Relaxed structures from a DFT study of these cases:
- pyridine adsorbed on a disordered RuO2 layer on Ru(0001), with 3.8 OH per nm² (a model of ruthenium's native oxide)
- the reaction pyridine → C5H4N* + H* (by C-H scission) on a disordered RuO2 layer on Ru(0001), with 3.8 OH per nm² (a model of ruthenium's native oxide)
- the reaction pyridine → C5H5N* (in which its C bonds to the surface's O) on a disordered RuO2 layer on Ru(0001), with 3.8 OH per nm² (a model of ruthenium's native oxide)

They can include metastable forms and reference structures, such as a clean host or a free molecule. Learned potentials proposed many of the starting structures, and made any amorphous part.

A slab (H6O35Ru91, net moment 4.2 μB), relaxed in r2SCAN+rVV10 with the first 25 atoms held:
132
Lattice="13.485 0 0 -6.7425 11.6784 0 0 0 30" pbc="T T F"
Ru 1.348 0.779 6
Ru 4.045 0.779 6
Ru 6.742 0.779 6
Ru 9.44 0.779 6
Ru 12.136 0.779 6
Ru 0 3.114 6
Ru 2.697 3.114 6
Ru 5.394 3.114 6
Ru 8.091 3.114 6
Ru 10.788 3.114 6
Ru -1.348 5.45 6
Ru 1.348 5.45 6
Ru 4.045 5.45 6
Ru 6.742 5.45 6
Ru 9.44 5.45 6
Ru -2.697 7.786 6
Ru 0 7.786 6
Ru 2.697 7.786 6
Ru 5.394 7.786 6
Ru 8.091 7.786 6
Ru -4.045 10.121 6
Ru -1.348 10.121 6
Ru 1.348 10.121 6
Ru 4.045 10.121 6
Ru 6.742 10.121 6
Ru 0.008 1.552 8.043
Ru 2.675 1.571 8.04
Ru 5.39 1.562 8.037
Ru 1.34 3.897 8.032
Ru 9.427 3.86 8.038
Ru -2.683 6.228 8.011
Ru -0.014 6.248 8.029
Ru 8.08 6.242 8.029
Ru -1.347 8.565 8.049
Ru 1.352 8.563 8.037
Ru 6.751 8.562 8.037
Ru -5.381 10.91 8.05
Ru -2.701 10.888 8.049
Ru 8.097 1.541 8.072
Ru 10.771 1.538 8.093
Ru -1.365 3.887 8.057
Ru 4.042 3.896 8.06
Ru 6.746 3.874 8.054
Ru 2.732 6.238 8.053
Ru 5.398 6.218 8.061
Ru -4.041 8.556 8.052
Ru 4.072 8.595 8.072
Ru -0.006 10.893 8.064
Ru 2.72 10.883 8.099
Ru 5.392 10.909 8.064
Ru 9.432 5.424 10
Ru 1.35 5.523 10.02
Ru 1.355 0.733 10.124
Ru 6.652 0.746 10.121
Ru 4.005 0.862 10.071
Ru 12.187 0.856 10.136
Ru 8.101 3.016 10.148
Ru 5.382 3.076 10.136
Ru 10.758 3.092 10.111
Ru -0.019 3.175 10.071
Ru 2.608 3.155 10.133
Ru -1.31 5.441 10.136
Ru 6.763 5.398 10.085
Ru -2.681 7.722 10.09
Ru 8.186 7.734 10.139
Ru -0.017 7.796 10.119
Ru 2.78 7.796 10.113
Ru 1.255 10.02 10.148
Ru -4.014 10.128 10.136
Ru 6.805 10.264 10.082
Ru 9.424 0.822 10.221
Ru 4.084 5.439 10.157
Ru 5.402 7.69 10.155
Ru -1.31 10.098 10.153
Ru 4.256 10.079 10.276
O 2.62 10.715 11.408
O -0.568 4.318 11.721
O -2.757 9.814 11.828
O 8.743 1.924 11.893
O 9.474 5.11 11.887
O 6.425 0.481 12.031
O 3.902 1.202 11.985
O 6.732 5.03 12.05
O 1.193 6.052 11.987
O 12.425 1.146 12.115
O 2.262 3.349 12.103
O 5.608 7.455 12.074
O 8.479 7.526 12.137
O 3.001 7.907 12.104
O 5.323 10.108 12.133
Ru 6.914 8.841 12.208
Ru 4.145 3.127 12.421
O 4.113 5.204 12.38
Ru 6.9 11.347 12.468
Ru -4.003 11.411 12.519
Ru 6.896 2.233 12.712
O 10.917 3.407 12.656
Ru -2.164 5.454 12.667
Ru -0.301 7.451 12.685
Ru -3.023 7.935 12.667
Ru 1.689 9.303 12.657
Ru -0.844 10.331 12.763
Ru 0.859 4.504 13.123
Ru 8.169 5.74 13.149
O -5.259 9.946 13.119
Ru 2.64 6.376 13.262
O 1.456 0.768 13.363
Ru 5.713 5.99 13.438
O -1.467 8.617 13.631
Ru 11.901 2.117 13.709
Ru 9.508 2.428 13.664
O 5.328 2.578 13.697
O 8.089 3.816 13.694
O -0.568 5.756 13.754
O -3.433 6.375 13.812
O 1.281 7.773 13.821
O 0.739 10.48 13.767
O 0.003 3.009 13.921
O -2.368 11.193 13.885
H 4.641 0.414 14.137
O 10.523 0.854 14.053
H 7.9 0.479 14.236
O 7.174 6.903 14.305
O 7.831 1.452 14.364
O 4.217 6.901 14.477
O 2.252 4.815 14.59
H 6.32 4.129 14.919
O 5.611 4.79 14.918
O 10.744 3.08 15.201
H 4.174 6.421 15.318
H 1.81 5.119 15.395
H 10.652 2.567 16.013

A slab (C5H11NO35Ru91, net moment 3.8 μB), relaxed in r2SCAN+rVV10 with the first 25 atoms held:
143
Lattice="13.485 0 0 -6.7425 11.6784 0 0 0 30" pbc="T T F"
Ru 1.348 0.779 6
Ru 4.045 0.779 6
Ru 6.742 0.779 6
Ru 9.44 0.779 6
Ru 12.136 0.779 6
Ru 0 3.114 6
Ru 2.697 3.114 6
Ru 5.394 3.114 6
Ru 8.091 3.114 6
Ru 10.788 3.114 6
Ru -1.348 5.45 6
Ru 1.348 5.45 6
Ru 4.045 5.45 6
Ru 6.742 5.45 6
Ru 9.44 5.45 6
Ru -2.697 7.786 6
Ru 0 7.786 6
Ru 2.697 7.786 6
Ru 5.394 7.786 6
Ru 8.091 7.786 6
Ru -4.045 10.121 6
Ru -1.348 10.121 6
Ru 1.348 10.121 6
Ru 4.045 10.121 6
Ru 6.742 10.121 6
Ru 5.388 1.562 8.027
Ru 1.343 3.898 8.032
Ru 9.421 3.871 8.025
Ru -2.678 6.224 8.022
Ru -0.021 6.241 8.036
Ru 2.724 6.236 8.048
Ru 8.083 6.244 8.03
Ru -4.042 8.546 8.044
Ru -1.352 8.567 8.047
Ru 1.349 8.567 8.036
Ru 6.746 8.557 8.016
Ru -5.372 10.918 8.034
Ru -2.706 10.892 8.037
Ru 0.011 1.539 8.069
Ru 10.776 1.538 8.075
Ru 2.669 1.567 8.075
Ru 8.1 1.554 8.085
Ru -1.359 3.893 8.06
Ru 4.043 3.899 8.056
Ru 6.752 3.868 8.055
Ru 5.396 6.221 8.054
Ru 4.072 8.596 8.067
Ru -0.003 10.896 8.06
Ru 2.711 10.884 8.097
Ru 5.391 10.915 8.066
Ru 9.435 5.418 10.016
Ru 1.341 5.527 10.028
Ru 6.823 10.245 10.046
Ru 6.674 0.749 10.109
Ru 4.041 0.873 10.108
Ru 5.389 3.088 10.115
Ru 10.741 3.087 10.061
Ru -0.027 3.187 10.079
Ru 2.618 3.175 10.148
Ru 6.761 5.409 10.076
Ru 4.087 5.468 10.147
Ru -2.698 7.724 10.093
Ru 5.416 7.71 10.14
Ru -0.025 7.797 10.111
Ru 2.768 7.795 10.095
Ru 8.156 7.782 10.125
Ru 1.246 10.027 10.143
Ru -3.981 10.056 10.108
Ru -1.305 10.127 10.144
Ru 1.309 0.833 10.238
Ru 12.169 0.815 10.166
Ru 9.435 0.855 10.231
Ru 8.112 3.027 10.198
Ru -1.308 5.436 10.177
Ru 4.247 10.068 10.276
O 2.598 10.753 11.39
O -0.611 4.234 11.793
O -2.764 9.833 11.84
O 9.5 5.063 11.917
O 6.523 0.529 12.023
O 4.013 1.323 11.986
O 8.999 2.101 11.951
O 6.702 5.126 12.037
O 1.156 6.082 11.988
O 2.278 3.462 12.109
O 5.605 7.495 12.076
O 2.956 7.944 12.075
O 11.948 1.153 12.184
O 8.426 7.644 12.154
Ru 6.811 8.97 12.244
O 5.097 10.028 12.227
O 1.336 1.051 12.26
Ru 6.567 11.398 12.344
Ru -3.89 11.513 12.345
Ru 4.158 3.261 12.377
O 4.102 5.306 12.371
Ru 7.034 2.309 12.664
Ru -2.176 5.467 12.718
Ru -0.318 7.479 12.679
Ru -3.038 7.982 12.654
Ru 1.668 9.355 12.661
Ru -0.842 10.379 12.762
O -5.375 10.269 12.893
Ru 8.145 5.815 13.127
Ru 0.859 4.543 13.154
Ru 2.615 6.442 13.255
Ru 5.703 6.081 13.447
O 5.419 2.672 13.604
O 11.046 3.746 13.551
O 7.968 3.884 13.629
O -1.476 8.664 13.62
Ru 12.107 2.073 13.847
O -0.555 5.819 13.794
O -3.464 6.445 13.812
O 1.251 7.831 13.827
O 0.735 10.541 13.78
O -2.427 11.259 13.86
Ru 9.455 2.725 14.014
H 4.601 0.481 14.085
O 0.161 2.995 14.077
H 7.928 0.541 14.221
O 12.996 0.275 14.354
O 7.826 1.511 14.352
O 7.18 6.898 14.371
O 4.2 7.042 14.449
O 2.259 4.909 14.615
H 5.55 3.96 14.656
H 5.565 11.424 14.779
O 5.524 4.892 14.948
O 10.789 1.651 15.001
H 4.154 6.54 15.278
H 1.803 5.236 15.402
N 9.344 3.673 15.834
H -2.15 4.229 15.817
H 7.338 3.221 15.974
C 10.396 4.334 16.343
C 8.143 3.78 16.426
C 7.953 4.577 17.538
C 10.271 5.143 17.455
H -2.345 5.675 17.818
H 6.962 4.651 17.963
C 9.03 5.277 18.061
H 8.904 5.922 18.921

A slab (H6O35Ru91, net moment 5.9 μB), relaxed in r2SCAN+rVV10 with the first 25 atoms held:
132
Lattice="13.485 0 0 -6.7425 11.6784 0 0 0 30" pbc="T T F"
Ru 1.348 0.779 6
Ru 4.045 0.779 6
Ru 6.742 0.779 6
Ru 9.44 0.779 6
Ru 12.136 0.779 6
Ru 0 3.114 6
Ru 2.697 3.114 6
Ru 5.394 3.114 6
Ru 8.091 3.114 6
Ru 10.788 3.114 6
Ru -1.348 5.45 6
Ru 1.348 5.45 6
Ru 4.045 5.45 6
Ru 6.742 5.45 6
Ru 9.44 5.45 6
Ru -2.697 7.786 6
Ru 0 7.786 6
Ru 2.697 7.786 6
Ru 5.394 7.786 6
Ru 8.091 7.786 6
Ru -4.045 10.121 6
Ru -1.348 10.121 6
Ru 1.348 10.121 6
Ru 4.045 10.121 6
Ru 6.742 10.121 6
Ru 5.386 1.56 8.025
Ru 1.344 3.895 8.033
Ru 6.745 3.876 8.046
Ru 9.422 3.877 8.025
Ru -2.677 6.224 8.021
Ru -0.02 6.24 8.036
Ru 2.727 6.237 8.05
Ru 8.083 6.243 8.035
Ru -4.043 8.546 8.043
Ru -1.35 8.567 8.046
Ru 1.35 8.567 8.034
Ru 6.746 8.56 8.02
Ru -5.374 10.916 8.038
Ru -2.707 10.892 8.039
Ru 0.007 1.539 8.072
Ru 8.097 1.547 8.068
Ru 10.783 1.537 8.074
Ru 2.673 1.569 8.079
Ru -1.356 3.893 8.061
Ru 4.043 3.9 8.058
Ru 5.401 6.218 8.057
Ru 4.073 8.595 8.067
Ru -0.005 10.894 8.06
Ru 2.711 10.883 8.093
Ru 5.392 10.919 8.074
Ru 9.44 5.421 10.02
Ru 1.343 5.526 10.027
Ru 6.678 0.75 10.103
Ru 4.044 0.87 10.116
Ru 8.104 3.033 10.145
Ru 5.39 3.087 10.108
Ru 10.738 3.087 10.058
Ru -0.025 3.185 10.082
Ru 6.766 5.394 10.089
Ru -2.694 7.725 10.088
Ru 5.421 7.702 10.142
Ru -0.019 7.796 10.11
Ru 2.772 7.795 10.097
Ru 8.161 7.776 10.13
Ru 1.246 10.029 10.139
Ru -3.99 10.057 10.108
Ru -1.306 10.126 10.148
Ru 6.823 10.256 10.062
Ru 1.316 0.829 10.215
Ru 9.435 0.85 10.206
Ru 12.175 0.815 10.196
Ru 2.624 3.175 10.159
Ru -1.306 5.439 10.183
Ru 4.095 5.465 10.15
Ru 4.249 10.062 10.282
O 2.599 10.752 11.39
O -0.607 4.232 11.787
O -2.763 9.824 11.833
O 8.991 2.161 11.864
O 9.512 5.045 11.923
O 6.547 0.541 12.019
O 4.023 1.313 11.999
O 1.181 6.065 11.988
O 2.278 3.44 12.107
O 6.748 5.045 12.075
O 5.634 7.454 12.065
O 8.436 7.627 12.149
O 2.978 7.931 12.074
O 1.325 1.013 12.245
O 11.935 1.144 12.237
Ru 6.815 8.949 12.243
O 5.085 9.99 12.231
Ru 4.163 3.245 12.388
O 4.122 5.288 12.372
Ru 6.533 11.381 12.379
Ru -3.892 11.505 12.354
Ru -3.023 7.967 12.645
Ru 1.676 9.33 12.641
Ru 7.072 2.299 12.716
Ru -2.162 5.451 12.725
Ru -0.301 7.456 12.669
Ru -0.837 10.373 12.75
O -5.389 10.267 12.891
Ru 0.869 4.526 13.152
Ru 8.181 5.79 13.151
Ru 2.642 6.428 13.254
O 11.038 3.721 13.55
Ru 5.735 6.045 13.453
O 5.465 2.712 13.597
O -1.457 8.65 13.596
O 8.068 3.883 13.793
O -0.538 5.802 13.786
O -3.443 6.44 13.808
O 1.271 7.81 13.812
O 0.741 10.512 13.766
Ru 12.109 2.07 13.922
Ru 9.498 2.593 13.891
O -2.438 11.223 13.855
O 0.182 2.977 14.023
H 4.578 0.432 14.137
H 7.924 0.391 14.124
O 7.914 1.372 14.277
O 7.198 6.909 14.349
O 12.958 0.262 14.401
O 4.23 7.028 14.434
O 2.274 4.891 14.601
H 5.713 3.963 14.759
H 5.577 11.394 14.877
O 5.544 4.899 14.966
O 10.696 1.838 15.122
H 4.186 6.575 15.29
H 1.838 5.202 15.406
